Relaxed structures: Fm-3m TiN(100) on Pnnm RuAs2(101)

4 cells of TiN(100) on 1 of RuAs2(101), with [01-1] along [010]; the film is strained by +3.5% and +3.5% in the plane and −1.2% along its normal. The learned potential PET-MAD placed the film on the substrate, for up to three pairs of terminations. DFT then relaxed up to 6 Å on each side of the interface, with the rest of the substrate held and the rest of the film rigid, and the same atoms of each slab alone.

The interface (36 As, 24 N, 18 Ru and 24 Ti atoms), relaxed in r2SCAN+rVV10:
102
Lattice="6.1928 0 0 0 6.1973 0 0 0 48" pbc="T T F"
As 2.245 4.581 6.95
As 0.852 1.484 6.958
Ru 3.028 2.346 7.428
Ru 0.07 5.446 7.425
As 3.943 0.094 7.537
As 5.352 3.191 7.538
As 0.831 0.02 9.518
As 2.267 3.124 9.52
Ru 3.109 0.825 9.944
Ru 6.182 3.924 9.947
As 5.352 1.666 10.349
As 3.94 4.767 10.35
As 2.269 1.658 12.096
As 0.827 4.756 12.096
Ru 0 2.468 12.542
Ru 3.096 5.566 12.542
As 5.366 0.179 12.989
As 3.923 3.278 12.989
As 2.269 0.213 14.716
As 0.827 3.312 14.716
Ru 0 1.024 15.162
Ru 3.096 4.122 15.162
As 3.923 1.834 15.609
As 5.366 4.932 15.609
As 0.827 1.868 17.336
As 2.269 4.966 17.336
Ru 3.096 2.678 17.782
Ru 0 5.777 17.782
As 3.923 0.39 18.229
As 5.366 3.488 18.229
As 0.827 0.424 19.956
As 2.269 3.522 19.956
Ru 3.096 1.234 20.402
Ru 0 4.333 20.402
As 5.366 2.044 20.849
As 3.923 5.143 20.849
As 2.269 2.078 22.576
As 0.827 5.177 22.576
Ru 0 2.888 23.022
Ru 3.096 5.987 23.022
As 5.366 0.6 23.469
As 3.923 3.699 23.469
As 2.254 0.609 25.166
As 0.842 3.708 25.166
Ru 0.061 1.474 25.621
Ru 3.035 4.572 25.621
As 3.936 2.189 26.085
As 5.352 5.288 26.086
As 0.849 2.311 27.892
As 2.245 5.41 27.892
As 3.904 1 28.246
As 5.383 4.098 28.247
Ru 0.026 0.172 28.673
Ru 3.068 3.271 28.673
N 0.009 0.17 30.727
Ti 1.523 1.719 30.68
Ti 4.662 1.725 30.716
N 3.082 3.269 30.727
Ti 1.568 4.818 30.679
Ti 4.621 4.823 30.715
N 3.079 0.135 30.763
N 0.012 3.232 30.763
N 1.542 1.717 32.732
N 4.637 1.711 32.743
N 1.548 4.816 32.731
N 4.646 4.81 32.742
Ti 0 0.166 32.787
Ti 3.112 0.164 32.794
Ti 3.09 3.266 32.788
Ti 6.171 3.266 32.794
N 0.001 0.166 34.848
N 3.089 3.264 34.848
N 3.088 0.165 34.877
Ti 1.554 1.706 34.858
Ti 4.648 1.724 34.853
N 0.002 3.263 34.877
Ti 1.537 4.803 34.857
Ti 4.634 4.822 34.853
Ti 3.091 0.166 36.95
Ti 6.188 0.166 36.95
N 1.547 1.715 36.928
N 4.643 1.715 36.928
Ti 3.091 3.265 36.95
Ti 6.188 3.265 36.95
N 1.547 4.814 36.928
N 4.643 4.814 36.928
N 3.095 0.165 39.031
N 6.192 0.165 39.031
Ti 1.546 1.714 39.011
Ti 4.642 1.714 39.011
N 3.095 3.264 39.031
N 6.192 3.264 39.031
Ti 1.546 4.813 39.011
Ti 4.642 4.813 39.011
Ti 3.095 0.164 40.98
Ti 6.192 0.164 40.98
Ti 3.095 3.263 40.98
Ti 6.192 3.263 40.98
N 1.55 1.716 41.13
N 4.646 1.716 41.13
N 1.55 4.814 41.13
N 4.646 4.814 41.13

The strained slab of Fm-3m TiN(100) alone (24 N and 24 Ti atoms), relaxed in r2SCAN+rVV10:
48
Lattice="6.1928 0 0 0 6.1973 0 0 0 24" pbc="T T F"
N 3.092 0.219 6.764
N 6.189 0.219 6.764
N 3.092 3.317 6.764
N 6.189 3.317 6.764
Ti 1.544 1.767 6.909
Ti 4.64 1.767 6.909
Ti 1.544 4.866 6.909
Ti 4.64 4.866 6.909
Ti 3.092 0.219 8.89
Ti 6.188 0.219 8.89
N 1.544 1.768 8.86
N 4.64 1.768 8.86
Ti 3.092 3.317 8.89
Ti 6.188 3.317 8.89
N 1.544 4.866 8.86
N 4.64 4.866 8.86
Ti 1.544 1.768 10.941
Ti 4.64 1.768 10.941
Ti 1.544 4.867 10.941
Ti 4.64 4.867 10.941
N 3.092 0.219 10.978
N 6.188 0.219 10.978
N 3.092 3.317 10.978
N 6.188 3.317 10.978
N 1.546 1.768 13.031
N 4.642 1.768 13.031
N 1.546 4.867 13.031
N 4.642 4.867 13.031
Ti 3.09 0.219 13.052
Ti 6.187 0.219 13.052
Ti 3.09 3.318 13.052
Ti 6.187 3.318 13.052
N 3.094 0.218 15.134
N 6.19 0.218 15.134
Ti 1.544 1.767 15.114
Ti 4.641 1.767 15.114
N 3.094 3.317 15.134
N 6.19 3.317 15.134
Ti 1.544 4.866 15.114
Ti 4.641 4.866 15.114
Ti 3.094 0.217 17.082
Ti 6.191 0.217 17.082
Ti 3.094 3.316 17.082
Ti 6.191 3.316 17.082
N 1.548 1.769 17.233
N 4.645 1.769 17.233
N 1.548 4.867 17.233
N 4.645 4.867 17.233
